Relaxed structures from a DFT study of the etch step *HfF2 + HCl(g) → *HfF2-Cl + H (on 1 O) (HCl splitting its H-Cl bond) on fluorinated monoclinic HfO2(001), with 7.6 bridging F per nm²

They can include metastable forms and reference structures, such as a clean host or a free molecule. Learned potentials proposed many of the starting structures, and made any amorphous part.

A slab (ClF16HHf32O56), relaxed in r2SCAN+rVV10 with the first 28 atoms held:
106
Lattice="10.179 0 0 0 10.3684 0 0 0 27.5" pbc="T T F"
F 4.031 1.17 6
F 9.121 1.17 6
F 4.032 6.354 6
F 9.121 6.354 6
O 4.256 3.743 6.235
O 9.346 3.743 6.235
O 4.256 8.927 6.235
O 9.346 8.927 6.235
F 1.398 0.967 6.609
F 6.487 0.967 6.609
F 1.398 6.151 6.609
F 6.488 6.151 6.609
Hf 3.034 4.912 7.149
Hf 8.123 4.912 7.149
Hf 3.034 10.096 7.149
Hf 8.123 10.096 7.149
Hf 0.001 2.387 7.374
Hf 5.09 2.387 7.374
Hf 0 7.572 7.374
Hf 5.09 7.572 7.374
O 1.676 3.53 7.748
O 6.765 3.53 7.748
O 1.676 8.714 7.748
O 6.765 8.714 7.748
O 3.606 1.24 8.466
O 8.695 1.24 8.466
O 3.606 6.424 8.466
O 8.695 6.424 8.466
O 4.038 3.888 8.764
O 9.127 3.888 8.765
O 4.041 9.074 8.772
O 9.124 9.072 8.775
O 0.853 1.596 9.262
O 5.942 1.597 9.272
O 0.854 6.782 9.261
O 5.942 6.785 9.261
Hf 2.461 2.77 9.659
Hf 7.551 2.776 9.663
Hf 2.462 7.958 9.662
Hf 7.543 7.966 9.674
Hf 4.723 0.218 10.128
Hf 9.796 0.225 10.111
Hf 4.708 5.408 10.104
Hf 9.79 5.414 10.11
O 1.261 4.212 10.445
O 6.357 4.217 10.444
O 1.276 9.409 10.442
O 6.37 9.404 10.475
O 3.139 6.503 11.047
O 3.139 1.324 11.068
O 8.228 1.322 11.06
O 8.224 6.515 11.056
O 3.609 3.845 11.327
O 8.698 3.843 11.332
O 3.62 9.025 11.346
O 8.716 9.041 11.367
O 0.398 0.948 11.948
O 0.387 6.136 11.943
O 5.492 6.139 11.939
O 5.475 0.936 11.984
Hf 7.143 4.944 12.28
Hf 2.047 4.96 12.261
Hf 2.044 10.123 12.28
Hf 7.173 10.144 12.346
Hf 4.273 2.398 12.725
Hf 9.344 2.371 12.731
Hf 4.325 7.583 12.729
Hf 9.383 7.6 12.748
O 0.8 3.575 13.13
O 5.878 3.573 13.109
O 0.879 8.691 13.092
O 5.938 8.747 13.14
O 7.773 1.329 13.647
O 2.74 6.464 13.623
O 7.801 6.479 13.638
O 2.675 1.277 13.685
O 3.131 3.937 13.89
O 8.234 3.948 13.898
O 3.197 9.118 13.922
O 8.293 9.146 13.989
O 10.129 1.665 14.618
O 0.002 6.784 14.636
O 4.977 1.69 14.67
O 5.078 6.845 14.657
Hf 1.596 2.814 14.933
Hf 6.729 2.764 14.99
Hf 1.682 7.897 14.994
Hf 6.802 7.959 15.018
Hf 3.749 0.2 15.231
Hf 3.742 5.431 15.239
Hf 8.797 5.431 15.25
Hf 8.838 0.317 15.534
F 0.323 9.272 15.668
F 5.377 9.415 15.74
F 0.297 4.227 15.752
F 5.381 4.23 15.771
O 2.401 1.334 16.245
O 7.336 1.356 16.158
O 2.509 6.56 16.178
O 7.576 6.577 16.18
F 2.753 3.892 16.327
F 7.859 3.924 16.357
F 2.765 9.158 16.393
F 7.798 9.12 16.454
H 1.73 0.998 16.895
Cl 9.979 0.965 17.64

A slab (ClF16HHf32O56), relaxed in r2SCAN+rVV10 with the first 28 atoms held:
106
Lattice="10.179 0 0 0 10.3684 0 0 0 27.5" pbc="T T F"
F 4.031 1.17 6
F 9.121 1.17 6
F 4.032 6.354 6
F 9.121 6.354 6
O 4.256 3.743 6.235
O 9.346 3.743 6.235
O 4.256 8.927 6.235
O 9.346 8.927 6.235
F 1.398 0.967 6.609
F 6.487 0.967 6.609
F 1.398 6.151 6.609
F 6.488 6.151 6.609
Hf 3.034 4.912 7.149
Hf 8.123 4.912 7.149
Hf 3.034 10.096 7.149
Hf 8.123 10.096 7.149
Hf 0.001 2.387 7.374
Hf 5.09 2.387 7.374
Hf 0 7.572 7.374
Hf 5.09 7.572 7.374
O 1.676 3.53 7.748
O 6.765 3.53 7.748
O 1.676 8.714 7.748
O 6.765 8.714 7.748
O 3.606 1.24 8.466
O 8.695 1.24 8.466
O 3.606 6.424 8.466
O 8.695 6.424 8.466
O 4.038 3.886 8.765
O 9.126 3.889 8.767
O 4.033 9.073 8.776
O 9.132 9.073 8.769
O 0.859 1.594 9.264
O 5.939 1.596 9.264
O 0.851 6.784 9.26
O 5.946 6.78 9.259
Hf 2.464 2.775 9.668
Hf 7.548 2.771 9.657
Hf 2.452 7.966 9.67
Hf 7.553 7.958 9.662
Hf 4.704 0.225 10.118
Hf 9.815 0.22 10.12
Hf 4.709 5.41 10.106
Hf 9.789 5.414 10.108
O 1.265 4.217 10.441
O 6.353 4.211 10.447
O 6.36 9.405 10.436
O 1.281 9.404 10.479
O 3.132 1.324 11.09
O 8.237 1.325 11.052
O 3.136 6.512 11.051
O 8.227 6.509 11.053
O 3.614 3.839 11.33
O 8.693 3.85 11.336
O 8.715 9.028 11.337
O 3.618 9.039 11.367
O 5.486 0.945 11.948
O 0.406 6.15 11.933
O 5.475 6.13 11.945
O 0.403 0.954 11.964
Hf 7.12 4.934 12.286
Hf 2.066 4.969 12.253
Hf 2.074 10.143 12.345
Hf 7.14 10.113 12.277
Hf 9.341 2.385 12.709
Hf 4.295 7.594 12.743
Hf 9.399 7.585 12.731
Hf 4.287 2.376 12.752
O 0.784 3.598 13.103
O 5.889 3.56 13.134
O 0.849 8.742 13.137
O 5.945 8.706 13.091
O 7.778 1.264 13.628
O 2.714 6.48 13.635
O 7.818 6.45 13.627
O 2.68 1.312 13.749
O 8.227 3.909 13.927
O 3.138 3.958 13.881
O 8.267 9.102 13.906
O 3.207 9.14 13.984
O 5.054 1.631 14.621
O 10.129 1.673 14.603
O 5.09 6.79 14.637
O 10.164 6.836 14.654
Hf 1.598 2.835 14.889
Hf 6.742 2.755 15.044
Hf 6.784 7.922 14.988
Hf 1.688 7.955 15.019
Hf 8.814 0.253 15.24
Hf 3.727 5.436 15.246
Hf 8.803 5.441 15.247
Hf 3.802 0.275 15.471
F 5.369 9.287 15.661
F 0.278 9.403 15.748
F 0.281 4.23 15.757
F 5.35 4.191 15.777
O 2.168 1.371 16.249
O 7.639 1.442 16.173
O 2.496 6.573 16.177
O 7.598 6.603 16.181
F 2.732 3.883 16.325
F 7.813 3.999 16.391
F 2.681 9.147 16.434
F 7.804 9.177 16.358
H 2.399 1.592 17.164
Cl 4.662 0.971 17.64
